Relaxed structures from a DFT study of an O vacancy in amorphous In-Ga-Zn oxide (In:Ga:Zn = 4:1:1)

They can include metastable forms and reference structures, such as a clean host or a free molecule. Learned potentials proposed many of the starting structures, and made any amorphous part.

A periodic cell (Ga12In48O101Zn12, charge +2), relaxed in r2SCAN:
173
Lattice="13.1748 0 0 0 13.1748 0 0 0 13.1748" pbc="T T T"
In 0.982 4.093 0.14
In 8.945 5.085 0.088
O 2.022 10.637 0.143
O 10.275 3.468 0.332
Ga 1.352 6.918 0.476
O 12.696 8.686 0.517
Ga 11.442 10.121 0.48
In 4.506 4.599 0.624
O 1.928 2.187 0.701
O 9.721 9.866 0.844
In 5.535 12.675 0.831
O 9.938 6.843 0.947
Ga 7.057 2.481 1.008
O 2.456 5.374 0.979
O 7.472 11.799 1.003
Zn 0.806 11.955 1.054
O 3.916 8.472 1.349
Zn 9.444 0.128 1.637
O 7.46 8.388 1.578
Ga 3.105 10.122 1.6
In 11.225 2.697 1.927
O 5.652 3.315 1.922
O 12.407 10.877 1.864
O 8.426 1.795 2.089
O 1.32 7.589 2.142
O 4.456 11.265 2.095
O 8.203 5.085 2.183
O 4.861 6.042 2.219
O 11.231 0.715 2.304
O 13.104 3.617 2.327
Ga 0.258 9.137 2.337
In 8.387 10.357 2.397
In 5.598 8.182 2.566
O 5.721 0.514 2.68
In 1.273 1.948 2.689
In 8.796 7.055 2.704
O 0.853 13.082 2.697
O 1.707 10.285 2.832
In 2.932 6.626 3.005
In 6.314 4.834 3.206
In 11.698 12.205 3.336
O 3.193 2.517 3.383
O 9.551 11.919 3.372
Zn 9.244 4.234 3.639
O 6.556 9.909 3.579
Ga 4.455 1.29 3.75
O 9.331 8.782 3.787
In 7.439 1.436 3.862
O 12.622 8.605 3.895
O 10.801 3.225 4.019
O 6.803 6.937 4.043
In 5.409 11.629 3.998
O 4.106 7.931 4.298
In 1.674 11.983 4.275
O 1.896 5.519 4.437
O 9.751 6.035 4.405
O 7.589 3.62 4.461
In 12.684 4.186 4.508
O 3.689 12.878 4.462
O 0.839 2.541 4.736
O 4.843 4.673 4.91
In 11.156 7.493 4.886
O 6.985 12.692 4.882
In 2.88 3.756 5.008
O 12.754 11.471 4.977
O 5.604 1.912 5.066
In 7.596 8.732 5.059
Zn 8.915 12.124 5.281
O 8.782 1.104 5.559
In 0.298 9.473 5.625
O 2.188 10.425 5.643
O 12.424 5.875 5.701
In 5.261 6.573 5.656
Zn 6.235 3.697 5.934
O 1.494 0.104 6.052
Zn 8.821 5.73 6.136
In 3.736 9.128 6.124
O 8.103 10.476 6.117
O 4.864 11.009 6.127
In 10.257 2.346 6.224
Ga 0.469 1.669 6.368
O 11.492 8.88 6.392
O 12.16 3.248 6.536
O 5.936 8.468 6.513
In 6.772 0.843 6.601
In 1.483 6.076 6.583
O 8.78 7.701 6.574
In 3.46 12.629 6.648
O 11.969 0.795 6.693
O 1.987 4.043 6.807
O 6.883 5.59 6.87
O 3.623 6.955 6.955
O 0.921 7.99 6.954
O 10.309 11.628 6.977
In 12.381 11.993 7.09
O 9.516 4.211 7.201
In 9.669 9.586 7.241
In 6.467 10.766 7.479
O 4.95 0.508 7.643
O 6.562 2.746 7.599
In 11.753 4.857 7.781
O 0.245 10.371 7.898
In 7.199 7.509 8.021
O 7.449 12.657 8.051
O 9.787 1.287 8.344
O 0.84 1.735 8.273
In 12.452 8.282 8.32
O 3.341 9.27 8.294
O 2.597 12.076 8.418
Zn 9.39 12.481 8.437
Zn 4.764 2.292 8.484
O 11.107 6.615 8.492
In 7.734 4.208 8.575
O 0.561 5.564 8.561
Ga 3.863 7.551 8.739
O 7.625 9.469 8.744
Ga 1.947 10.379 8.746
In 11.859 1.564 8.857
In 1.39 3.651 8.942
O 10.572 9.089 9.006
O 3.389 3.315 9.145
O 8.106 6.186 9.407
O 5.567 11.328 9.427
O 12.066 3.532 9.506
O 5.614 7.657 9.52
Ga 6.173 13.048 9.497
In 1.431 0.021 9.621
O 12.553 12.868 9.553
O 3.06 6.409 9.834
O 5.936 4.394 10.025
Ga 9.067 1.432 10.073
O 5.288 1.34 10.189
In 9.967 6.761 10.167
O 8.332 3.077 10.253
O 0.11 8.201 10.251
O 9.867 11.995 10.297
In 6.254 9.66 10.453
In 1.091 6.417 10.583
O 1.803 10.807 10.562
O 7.694 0.301 10.661
In 3.795 4.585 10.707
In 10.141 10.016 10.724
O 10.72 1.49 10.914
In 6.41 6.176 10.936
O 2.061 1.263 11.084
O 1.653 4.458 11.154
In 6.491 2.668 11.348
In 11.212 3.46 11.533
O 10.482 5.388 11.626
O 8.04 10.042 11.612
In 11.518 12.769 11.569
Zn 3.92 1.277 11.734
O 10.335 8.159 11.679
In 0.692 9.533 11.837
O 4.681 9.531 11.761
Zn 3.412 11.049 11.784
O 11.899 10.614 11.912
O 4.417 3.174 12.213
O 4.702 6.072 12.22
O 7.869 6.661 12.207
O 2.024 7.815 12.211
In 8.253 12.145 12.218
O 4.212 12.671 12.423
Ga 0.953 1.356 12.544
Zn 4.004 7.913 12.544
O 12.829 2.687 12.557
O 0.1 12.954 12.719
O 13.156 5.97 12.834
O 7.288 3.837 12.916
O 6.556 1.16 13.012
Zn 11.485 6.948 12.965
In 8.62 8.393 12.996
O 10.03 12.66 13.088

A periodic cell (Ga12In48O101Zn12, charge +2), relaxed in HSE06:
173
Lattice="13.1748 0 0 0 13.1748 0 0 0 13.1748" pbc="T T T"
In 8.97 5.067 0.131
O 2.031 10.636 0.133
O 10.319 3.466 0.408
Ga 1.371 6.883 0.456
O 12.694 8.677 0.52
Ga 11.445 10.12 0.473
In 4.505 4.639 0.607
O 1.884 2.211 0.732
O 9.72 9.851 0.812
In 5.559 12.689 0.824
O 2.463 5.345 0.915
O 9.945 6.847 0.948
Ga 7.02 2.494 1.017
O 7.494 11.814 0.972
Zn 0.808 11.934 1.09
O 3.942 8.506 1.342
O 7.458 8.383 1.536
Zn 9.408 0.107 1.633
Ga 3.123 10.146 1.582
O 5.64 3.385 1.902
O 12.394 10.85 1.876
In 11.164 2.664 2.032
O 8.375 1.773 2.09
O 1.358 7.59 2.103
O 4.465 11.289 2.086
O 8.206 5.131 2.199
O 4.848 6.079 2.204
Ga 0.272 9.117 2.319
O 11.181 0.687 2.354
In 8.379 10.343 2.366
O 13.012 3.536 2.506
In 5.617 8.201 2.549
O 5.698 0.538 2.671
In 1.243 1.965 2.72
In 8.804 7.09 2.703
O 0.862 13.098 2.72
O 1.702 10.298 2.791
In 2.963 6.697 3.014
In 6.303 4.876 3.193
In 11.652 12.16 3.326
O 3.159 2.498 3.417
O 9.523 11.892 3.368
O 6.547 9.927 3.551
Zn 9.209 4.282 3.68
O 9.269 8.825 3.75
Ga 4.43 1.274 3.761
In 7.407 1.46 3.872
O 12.674 8.558 3.89
O 6.803 6.959 4.028
In 5.404 11.637 3.986
O 10.693 3.186 4.102
O 4.138 7.977 4.284
In 1.668 11.96 4.258
O 7.551 3.64 4.439
O 1.98 5.596 4.446
O 9.766 6.077 4.416
O 3.678 12.855 4.461
In 12.586 4.061 4.601
O 0.859 2.536 4.846
O 4.851 4.708 4.887
In 11.266 7.406 4.885
O 12.736 11.441 4.945
O 6.955 12.71 4.876
O 5.591 1.921 5.048
In 2.891 3.807 4.973
In 7.575 8.758 5.044
Zn 8.873 12.135 5.263
O 8.725 1.124 5.59
In 5.258 6.595 5.644
In 0.304 9.458 5.626
O 2.185 10.384 5.594
O 12.461 5.809 5.702
Zn 6.216 3.711 5.915
O 1.483 0.022 6.057
In 3.758 9.144 6.114
O 8.082 10.488 6.12
O 4.87 11.013 6.136
Zn 8.799 5.774 6.154
In 10.155 2.371 6.305
O 11.49 8.839 6.344
Ga 0.496 1.577 6.393
In 1.476 6.097 6.542
O 5.936 8.479 6.495
In 6.727 0.843 6.603
O 12.045 3.235 6.612
O 8.75 7.732 6.569
In 3.449 12.597 6.643
O 12.004 0.768 6.765
O 2.108 4.133 6.804
O 6.851 5.625 6.865
O 3.624 7.01 6.926
O 10.296 11.639 6.939
O 0.865 7.969 6.963
In 12.363 11.959 7.025
O 9.444 4.238 7.222
In 9.685 9.589 7.165
In 6.471 10.796 7.49
O 4.897 0.527 7.572
O 6.54 2.761 7.574
In 11.724 4.851 7.86
O 0.243 10.389 7.864
In 7.187 7.534 8.008
O 7.443 12.689 8.07
O 0.868 1.786 8.268
In 12.426 8.281 8.324
O 3.316 9.289 8.274
O 9.799 1.269 8.382
O 2.573 12.096 8.426
Zn 9.408 12.465 8.445
Zn 4.775 2.252 8.48
O 0.542 5.535 8.546
In 7.683 4.213 8.569
O 11.084 6.618 8.566
Ga 3.867 7.582 8.711
O 7.596 9.478 8.736
Ga 1.929 10.398 8.749
In 1.488 3.698 8.841
In 11.865 1.581 8.874
O 10.639 9.223 8.912
O 3.422 3.276 9.183
O 8.08 6.187 9.38
O 5.594 11.344 9.443
O 11.934 3.527 9.537
O 5.611 7.668 9.508
In 1.462 0.093 9.609
Ga 6.259 13.028 9.585
O 12.602 12.966 9.665
O 3.071 6.404 9.774
O 5.941 4.43 10.039
Ga 9.06 1.421 10.106
O 5.355 1.336 10.181
O 8.268 3.037 10.216
In 9.91 6.644 10.23
O 0.131 8.205 10.229
O 9.905 11.948 10.307
In 6.268 9.663 10.443
In 1.117 6.44 10.531
O 1.816 10.766 10.563
O 7.747 0.234 10.731
In 3.827 4.612 10.679
In 10.207 9.97 10.693
In 6.418 6.214 10.928
O 10.674 1.47 10.983
O 1.69 4.496 11.081
O 2.108 1.198 11.152
In 6.478 2.717 11.364
In 11.2 3.411 11.587
O 10.355 8.119 11.629
O 8.073 9.984 11.584
In 11.537 12.762 11.587
Zn 3.983 1.265 11.743
O 10.472 5.326 11.679
O 4.708 9.531 11.741
In 0.711 9.52 11.836
Zn 3.425 11.047 11.769
O 11.924 10.589 11.909
O 7.934 6.635 12.149
O 4.411 3.218 12.198
O 4.726 6.099 12.204
O 2.029 7.801 12.196
In 8.348 12.032 12.21
O 4.259 12.646 12.416
O 12.899 2.695 12.461
Zn 4.008 7.938 12.544
Ga 0.963 1.318 12.578
O 0.001 5.949 12.818
O 0.069 12.958 12.795
O 7.339 3.828 12.927
O 6.446 1.228 13.015
Zn 11.508 6.933 12.977
In 8.649 8.361 12.976
In 1.079 4.082 13.13
O 10.075 12.599 13.115

A periodic cell (Ga12In48O101Zn12, charge +2), relaxed in r2SCAN:
173
Lattice="13.1748 0 0 0 13.1748 0 0 0 13.1748" pbc="T T T"
In 8.841 4.92 0.203
O 1.893 10.584 0.156
Zn 9.264 1.622 0.283
O 10.21 3.263 0.47
Ga 1.338 6.865 0.534
In 5.271 12.401 0.511
In 4.637 4.635 0.641
O 12.574 8.662 0.579
Ga 11.33 10.106 0.559
In 0.862 4.074 0.71
O 1.877 2.177 0.888
O 9.571 9.97 0.901
O 9.883 6.726 1.014
Zn 0.744 11.98 0.98
O 2.489 5.363 1.052
Ga 6.728 2.293 1.204
O 3.803 8.275 1.347
Ga 3.047 9.946 1.53
O 7.443 8.233 1.639
O 5.551 0.879 1.692
O 4.6 10.9 1.791
O 12.419 10.89 1.833
In 11.281 2.602 2.108
O 8.343 2.097 2.213
O 5.445 3.301 2.195
O 8.058 5.002 2.219
O 1.23 7.532 2.213
O 4.891 6.007 2.28
Ga 0.206 9.101 2.373
O 10.932 0.67 2.599
O 13.078 3.495 2.598
In 5.553 8.092 2.566
In 8.515 10.28 2.705
O 7.398 12.085 2.702
O 0.789 13.042 2.679
In 8.753 6.909 2.789
In 1.355 1.837 2.928
O 1.76 10.174 2.854
In 2.889 6.552 3.042
In 8.868 0.338 3.185
Ga 4.665 1.473 3.258
Zn 8.963 3.796 3.43
In 6.244 4.817 3.384
In 11.947 12.209 3.403
O 3.17 2.533 3.558
O 3.928 12.909 3.598
O 6.448 9.695 3.654
In 5.52 11.563 3.679
O 9.295 8.666 3.849
O 12.36 8.729 3.848
O 9.925 11.689 3.816
O 10.617 3.111 4.132
In 2.042 11.957 4.104
O 6.807 6.832 4.213
O 9.817 5.922 4.346
O 4.14 7.751 4.327
O 1.869 5.408 4.447
O 5.764 1.719 4.743
In 12.486 3.932 4.849
O 7.68 4.048 4.871
In 11.053 7.452 4.874
O 0.029 11.528 4.911
O 0.711 2.374 4.962
O 4.749 4.561 5.093
In 7.533 8.676 5.139
In 2.765 3.686 5.208
O 8.712 0.817 5.339
In 0.114 9.604 5.565
O 3.085 10.811 5.553
Zn 9.364 12.069 5.65
O 2.229 0.325 5.667
Zn 6.103 3.366 5.81
O 12.325 5.782 5.832
In 5.231 6.495 5.783
O 1.518 8.181 5.806
O 5.673 11.917 5.815
Zn 8.526 5.656 5.887
O 8.243 10.487 5.966
In 3.479 8.885 6.054
In 9.701 2.533 6.204
In 6.664 0.647 6.252
Ga 0.764 1.098 6.379
In 1.344 6.234 6.427
O 11.554 8.697 6.494
O 8.804 7.665 6.55
O 5.892 8.739 6.637
O 11.699 3.102 6.728
In 3.718 12.481 6.688
O 12.364 0.269 6.845
O 1.685 4.216 6.9
O 6.746 5.827 7.066
O 3.681 6.93 7.108
O 9.323 4.358 7.261
In 9.704 9.525 7.298
O 10.254 11.648 7.283
In 6.632 10.734 7.407
O 6.6 2.702 7.538
O 4.997 0.581 7.742
In 11.482 4.992 7.768
O 0.416 10.09 7.796
O 7.477 12.701 7.803
In 12.186 11.632 7.97
In 7.264 7.678 8.104
O 9.821 1.404 8.153
O 0.974 1.644 8.224
O 0.411 6.381 8.346
O 3.328 9.32 8.259
O 2.436 12.144 8.32
In 11.933 1.664 8.473
Zn 4.843 2.378 8.512
In 7.492 4.384 8.516
In 12.368 8.155 8.49
O 8.034 9.583 8.628
Zn 9.193 12.568 8.668
O 10.851 6.662 8.799
Ga 4.022 7.698 8.801
Ga 1.991 10.41 8.781
In 1.388 3.609 8.909
O 11.067 9.761 8.957
O 3.434 3.414 9.055
Ga 6.17 0.009 9.251
O 5.72 11.367 9.295
O 12.303 3.638 9.358
O 7.979 6.263 9.463
O 5.709 7.94 9.62
O 12.492 12.926 9.644
In 1.423 0.037 9.732
Ga 9.137 1.846 9.83
O 3.223 6.615 9.974
O 7.84 0.556 10.144
O 5.868 4.507 10.078
O 8.33 3.395 10.242
O 5.339 1.392 10.281
In 1.197 6.595 10.443
O 0.07 8.294 10.37
In 9.71 6.523 10.522
O 1.606 10.936 10.537
O 9.723 11.922 10.461
In 3.752 4.652 10.691
In 10.005 9.868 10.711
O 10.743 1.662 10.765
O 1.554 4.597 10.811
In 6.166 10.006 10.817
O 1.909 1.51 11.04
In 6.367 6.356 10.957
In 6.527 2.824 11.364
In 11.541 3.518 11.392
O 8.047 9.363 11.408
Zn 3.82 1.417 11.613
In 11.438 12.817 11.572
O 4.354 9.59 11.703
O 10.515 5.191 11.841
O 10.431 8.07 11.754
Zn 3.177 11.117 11.785
In 0.538 9.568 11.921
In 8.21 12.61 11.92
O 11.755 10.666 12.005
O 4.357 3.23 12.216
O 8.009 6.459 12.164
O 4.717 6.132 12.261
O 1.898 7.795 12.26
O 6.541 11.564 12.306
O 3.71 12.844 12.403
Zn 3.885 7.905 12.49
Ga 0.976 1.443 12.628
O 0.072 13.045 12.677
O 7.395 1.336 12.794
O 12.836 2.766 12.758
O 9.908 13.064 13.028
Zn 11.496 6.899 13.126
In 8.63 8.27 13.1
O 6.927 3.877 13.173
O 13.098 5.821 13.159

A periodic cell (Ga12In48O101Zn12, charge +2), relaxed in HSE06:
173
Lattice="13.1748 0 0 0 13.1748 0 0 0 13.1748" pbc="T T T"
O 13.071 5.821 0.049
In 8.85 4.923 0.2
O 1.892 10.598 0.159
Zn 9.23 1.653 0.281
Ga 1.338 6.852 0.522
In 5.304 12.407 0.53
O 10.202 3.265 0.552
In 4.583 4.656 0.629
O 12.579 8.675 0.59
Ga 11.335 10.109 0.568
In 0.81 4.078 0.767
O 1.814 2.186 0.922
O 9.58 9.956 0.913
O 2.465 5.347 1.045
O 9.869 6.729 1.005
Zn 0.728 11.989 0.992
Ga 6.699 2.304 1.197
O 3.827 8.311 1.351
Ga 3.054 9.97 1.531
O 7.446 8.228 1.636
O 5.526 0.894 1.714
O 4.601 10.928 1.802
O 12.412 10.89 1.848
O 5.429 3.357 2.136
O 8.303 2.064 2.228
In 11.239 2.582 2.165
O 8.05 5.018 2.207
O 1.259 7.556 2.187
O 4.864 6.039 2.271
Ga 0.214 9.102 2.382
O 10.916 0.658 2.65
O 13.039 3.463 2.629
In 5.564 8.102 2.565
In 8.517 10.273 2.703
O 7.398 12.07 2.723
O 0.786 13.037 2.713
In 8.753 6.906 2.783
O 1.762 10.185 2.848
In 1.339 1.824 2.952
In 2.897 6.605 3.042
In 8.854 0.317 3.2
Ga 4.638 1.414 3.293
In 6.221 4.851 3.345
Zn 8.881 3.727 3.398
In 11.937 12.19 3.414
O 3.16 2.495 3.584
O 3.927 12.866 3.641
O 6.46 9.689 3.654
In 5.525 11.539 3.698
O 9.284 8.665 3.839
O 9.919 11.68 3.825
O 12.376 8.702 3.857
In 2.026 11.934 4.129
O 10.563 3.114 4.152
O 6.802 6.847 4.208
O 9.819 5.952 4.343
O 4.151 7.772 4.333
O 1.877 5.446 4.418
O 5.756 1.695 4.747
O 7.624 4.078 4.824
In 12.441 3.894 4.86
In 11.027 7.477 4.874
O 0.013 11.496 4.907
O 0.699 2.376 4.973
O 4.744 4.585 5.072
In 7.541 8.679 5.144
In 2.771 3.739 5.164
O 8.692 0.807 5.343
In 0.1 9.589 5.583
O 3.079 10.8 5.573
O 2.216 0.296 5.684
Zn 9.363 12.058 5.663
Zn 6.087 3.362 5.77
Zn 8.503 5.648 5.848
O 12.303 5.736 5.845
In 5.247 6.505 5.774
O 1.516 8.183 5.784
O 5.672 11.901 5.83
O 8.253 10.478 5.979
In 3.464 8.877 6.061
In 9.689 2.492 6.209
In 6.641 0.633 6.261
Ga 0.77 1.101 6.384
In 1.287 6.243 6.381
O 8.818 7.67 6.546
O 11.554 8.681 6.502
O 5.932 8.749 6.65
O 11.667 3.068 6.718
In 3.714 12.466 6.692
O 12.388 0.259 6.871
O 1.713 4.251 6.865
O 6.756 5.838 7.056
O 3.734 6.966 7.104
O 9.295 4.326 7.225
In 9.709 9.522 7.304
O 10.27 11.634 7.296
In 6.65 10.724 7.42
O 6.574 2.712 7.508
In 11.397 4.955 7.734
O 4.995 0.554 7.75
O 0.409 10.107 7.804
O 7.48 12.698 7.795
In 12.189 11.633 7.987
In 7.287 7.674 8.103
O 9.832 1.39 8.15
O 0.97 1.67 8.223
O 0.49 6.486 8.317
O 3.319 9.322 8.264
O 2.448 12.148 8.339
In 11.935 1.658 8.47
Zn 4.848 2.361 8.513
In 7.467 4.384 8.495
In 12.357 8.14 8.513
O 8.053 9.572 8.622
Zn 9.191 12.548 8.679
O 10.89 6.604 8.83
Ga 4.068 7.722 8.793
Ga 1.988 10.415 8.788
In 1.401 3.646 8.85
O 3.431 3.395 9.049
O 11.058 9.73 8.965
Ga 6.187 0.001 9.252
O 12.303 3.651 9.298
O 5.773 11.358 9.32
O 7.993 6.249 9.452
O 5.747 7.943 9.624
In 1.426 0.062 9.708
O 12.509 12.927 9.651
Ga 9.144 1.836 9.821
O 3.286 6.635 9.975
O 7.873 0.522 10.136
O 5.866 4.519 10.07
O 8.293 3.362 10.188
O 5.375 1.396 10.275
In 1.263 6.65 10.377
O 0.065 8.293 10.39
In 9.708 6.505 10.531
O 1.616 10.921 10.545
O 9.748 11.909 10.478
O 10.765 1.684 10.732
O 1.561 4.647 10.717
In 3.755 4.65 10.662
In 10.024 9.862 10.727
In 6.191 10.022 10.857
In 6.372 6.353 10.951
O 1.932 1.457 11.069
In 11.584 3.541 11.318
In 6.53 2.842 11.359
O 8.07 9.377 11.42
Zn 3.847 1.411 11.611
In 11.442 12.823 11.575
O 10.428 8.052 11.748
O 4.383 9.598 11.712
O 10.464 5.124 11.814
Zn 3.188 11.123 11.788
In 0.55 9.568 11.924
In 8.225 12.619 11.924
O 11.766 10.668 12.021
O 4.361 3.25 12.196
O 8.009 6.465 12.154
O 4.732 6.135 12.264
O 1.903 7.788 12.257
O 6.591 11.555 12.359
O 3.781 12.834 12.4
Zn 3.895 7.913 12.496
Ga 0.962 1.465 12.628
O 12.881 2.832 12.675
O 0.034 13.086 12.719
O 7.367 1.324 12.797
O 9.911 13.11 13.004
O 6.98 3.858 13.148
In 8.628 8.266 13.098
Zn 11.499 6.934 13.157

A periodic cell (Ga12In48O101Zn12), relaxed in r2SCAN:
173
Lattice="13.1748 0 0 0 13.1748 0 0 0 13.1748" pbc="T T T"
O 1.893 10.612 0.136
In 0.966 4.079 0.165
In 9.017 4.853 0.25
Zn 9.223 1.786 0.335
Ga 1.344 6.909 0.543
Ga 11.345 10.12 0.525
O 10.489 3.231 0.605
In 4.442 4.749 0.628
O 12.609 8.717 0.622
O 1.929 2.203 0.698
O 9.569 9.923 0.664
In 5.548 12.363 0.706
O 2.423 5.376 1.041
O 9.951 6.727 1.048
Zn 0.723 11.937 1.076
Ga 6.653 2.15 1.251
O 3.901 8.486 1.31
O 7.487 8.279 1.65
Ga 3.013 10.082 1.578
O 5.613 3.536 1.836
O 7.379 11.897 1.845
O 12.246 10.979 1.892
O 4.397 11.182 2.088
In 11.411 2.163 2.223
O 8.169 4.961 2.224
O 1.329 7.639 2.187
O 8.33 1.958 2.252
O 4.817 6.108 2.292
O 5.71 0.819 2.375
O 13.069 3.53 2.403
Ga 0.179 9.146 2.386
In 8.445 10.236 2.453
In 5.58 8.154 2.575
In 1.379 1.988 2.723
O 0.842 13.136 2.676
In 8.817 6.896 2.815
O 1.605 10.341 2.783
In 2.901 6.65 3.116
In 7.966 0.179 3.236
In 6.282 4.88 3.288
In 11.66 12.506 3.265
O 3.256 2.527 3.402
Zn 8.955 3.594 3.426
O 6.486 9.763 3.648
O 9.61 11.954 3.634
Ga 4.586 1.296 3.735
O 9.337 8.752 3.758
O 12.579 8.582 3.936
In 5.303 11.428 4.007
O 10.704 3.08 4.098
O 6.816 6.913 4.114
In 1.661 12.024 4.266
O 9.891 5.981 4.385
O 4.085 7.965 4.353
O 3.742 12.861 4.361
O 1.899 5.504 4.501
In 12.57 4.154 4.552
O 0.841 2.587 4.775
O 7.624 4.071 4.773
O 6.748 12.685 4.777
O 12.73 11.548 4.942
O 4.801 4.764 4.954
In 11.1 7.497 5.001
In 2.913 3.718 5.06
In 7.634 8.718 5.097
O 5.287 2.007 5.264
O 8.793 0.994 5.449
In 0.271 9.513 5.612
O 2.17 10.416 5.565
Zn 9.167 12.147 5.581
In 5.279 6.63 5.749
O 12.428 5.846 5.787
Zn 8.644 5.533 5.873
O 1.639 0.196 5.974
Zn 6.122 3.684 5.969
O 8.159 10.522 6.037
In 10.149 2.377 6.202
In 3.698 9.147 6.176
O 4.825 11.018 6.162
In 6.793 0.933 6.362
Ga 0.525 1.659 6.367
O 11.478 8.945 6.433
O 8.837 7.674 6.545
O 12.092 3.216 6.59
In 1.49 6.085 6.616
O 5.964 8.539 6.569
In 3.537 12.717 6.626
O 12.056 0.758 6.675
O 2.016 4.052 6.856
O 0.889 8.005 6.934
O 6.816 5.715 7.028
O 3.629 7.021 7.023
In 12.341 11.961 7.083
O 9.5 4.248 7.204
O 10.288 11.666 7.182
In 9.638 9.589 7.345
In 6.523 10.789 7.439
O 6.599 2.778 7.631
O 5.031 0.549 7.677
In 11.709 4.909 7.757
O 0.283 10.411 7.869
O 7.465 12.737 7.89
In 7.291 7.626 8.084
O 9.836 1.318 8.223
O 0.88 1.734 8.277
O 3.312 9.321 8.324
In 12.46 8.345 8.352
O 2.594 12.145 8.381
Zn 4.804 2.354 8.495
In 7.681 4.372 8.543
O 0.593 5.592 8.595
O 11.149 6.647 8.641
O 7.832 9.606 8.619
Zn 9.273 12.489 8.628
In 11.902 1.602 8.758
Ga 3.941 7.647 8.804
Ga 1.954 10.451 8.754
In 1.413 3.669 8.962
O 10.742 9.327 9.069
O 3.424 3.369 9.172
O 5.665 11.382 9.346
Ga 6.127 13.165 9.302
O 12.118 3.559 9.475
O 8.143 6.291 9.499
O 5.676 7.784 9.544
O 12.473 12.913 9.598
In 1.382 13.166 9.654
Ga 9.097 1.748 9.85
O 3.138 6.473 9.874
O 5.988 4.485 10.129
O 5.246 1.374 10.24
O 8.441 3.37 10.219
O 0.212 8.267 10.226
In 10.011 6.609 10.32
O 7.703 0.673 10.388
O 1.663 10.959 10.545
O 9.6 11.9 10.507
In 1.165 6.47 10.565
In 3.871 4.632 10.726
In 6.199 9.931 10.742
O 10.677 1.547 10.819
In 9.91 9.854 10.818
In 6.471 6.359 10.963
O 2.054 1.264 11.076
O 1.716 4.529 11.202
In 6.579 2.68 11.333
O 7.986 8.991 11.279
In 11.324 3.427 11.49
O 4.331 9.56 11.553
In 11.394 12.778 11.553
Zn 3.925 1.311 11.774
O 10.471 5.227 11.793
O 10.465 8.012 11.78
In 0.604 9.584 11.831
Zn 3.276 11.168 11.82
O 11.766 10.639 11.954
In 8.111 12.597 12.102
O 4.705 6.171 12.23
O 4.549 3.22 12.261
O 1.92 7.822 12.256
O 6.592 11.312 12.299
O 12.928 2.677 12.438
O 7.779 6.269 12.488
Zn 3.909 7.972 12.496
Ga 0.984 1.303 12.557
O 3.89 12.772 12.642
O 13.143 12.994 12.777
O 9.831 0.043 13.046
O 6.621 0.906 13.015
O 7.78 3.147 13.017
O 13.134 5.935 12.974
Zn 11.517 6.935 13.135
In 8.612 8.108 13.066
